Relaxed structures: P4/nmm NdOBr(001) on Fm-3m MgO(100)

1 cell of NdOBr(001) on 2 of MgO(100), with [010] along [001]; the film is strained by +3.4% and +3.4% in the plane and −5.9% along its normal. The learned potential PET-MAD placed the film on the substrate, for up to three pairs of terminations. DFT then relaxed up to 6 Å on each side of the interface, with the rest of the substrate held and the rest of the film rigid, and the same atoms of each slab alone.

The interface (6 Br, 18 Mg, 6 Nd and 24 O atoms), relaxed in r2SCAN+rVV10:
54
Lattice="2.9591 2.9591 0 -2.9591 2.9591 0 0 0 53.76" pbc="T T F"
O 1.477 1.479 7.087
Mg -0.003 2.959 7.103
Mg 2.956 2.959 7.103
O 1.477 4.438 7.087
Mg 1.477 1.479 9.191
O -0.003 2.958 9.21
O 2.956 2.959 9.21
Mg 1.477 4.439 9.191
O 1.478 1.479 11.303
Mg -0.002 2.959 11.286
Mg 2.957 2.959 11.286
O 1.478 4.438 11.303
O 0 0 13.386
Mg -1.48 1.48 13.386
Mg 1.48 1.48 13.386
O 0 2.959 13.386
Mg 0 0 15.478
O -1.48 1.48 15.478
O 1.48 1.48 15.478
Mg 0 2.959 15.478
O 0 0 17.571
Mg -1.48 1.48 17.571
Mg 1.48 1.48 17.571
O 0 2.959 17.571
Mg 0 0 19.673
O -1.479 1.48 19.672
O 1.48 1.48 19.672
Mg 0 2.959 19.669
O 0.001 0 21.774
Mg -1.479 1.48 21.777
Mg 1.48 1.48 21.777
O 0.001 2.959 21.767
Mg 0.001 2.959 23.833
Mg 0.001 0 23.886
O -1.479 1.48 23.899
O 1.48 1.48 23.899
Br 0.004 5.906 26.969
Nd 0.005 2.948 28.515
O -1.475 4.427 29.626
O 1.484 4.427 29.626
Nd 0.005 5.906 30.741
Br 0.005 2.947 32.192
Br 0.005 5.906 34.14
Nd 0.004 2.948 35.59
O -1.476 4.427 36.696
O 1.481 4.428 36.694
Nd 0.004 5.909 37.801
Br 0.005 2.947 39.251
Br 0.005 5.906 41.199
Nd 0.003 2.95 42.679
O -1.47 4.426 43.86
O 1.486 4.429 43.858
Nd 0.006 5.906 45.034
Br 0.005 2.944 46.613

The strained slab of P4/nmm NdOBr(001) alone (6 Br, 6 Nd and 6 O atoms), relaxed in r2SCAN+rVV10:
18
Lattice="2.9591 2.9591 0 -2.9591 2.9591 0 0 0 33.6" pbc="T T F"
Br 0.008 5.904 7.035
Nd 0.008 2.947 8.609
O -1.471 4.426 9.718
O 1.488 4.426 9.718
Nd 0.008 5.906 10.835
Br 0.008 2.946 12.296
Br 0.008 5.905 14.244
Nd 0.008 2.946 15.694
O -1.472 4.426 16.801
O 1.485 4.427 16.798
Nd 0.008 5.908 17.905
Br 0.008 2.946 19.355
Br 0.008 5.905 21.304
Nd 0.006 2.949 22.783
O -1.467 4.425 23.965
O 1.489 4.428 23.963
Nd 0.009 5.905 25.138
Br 0.009 2.943 26.717
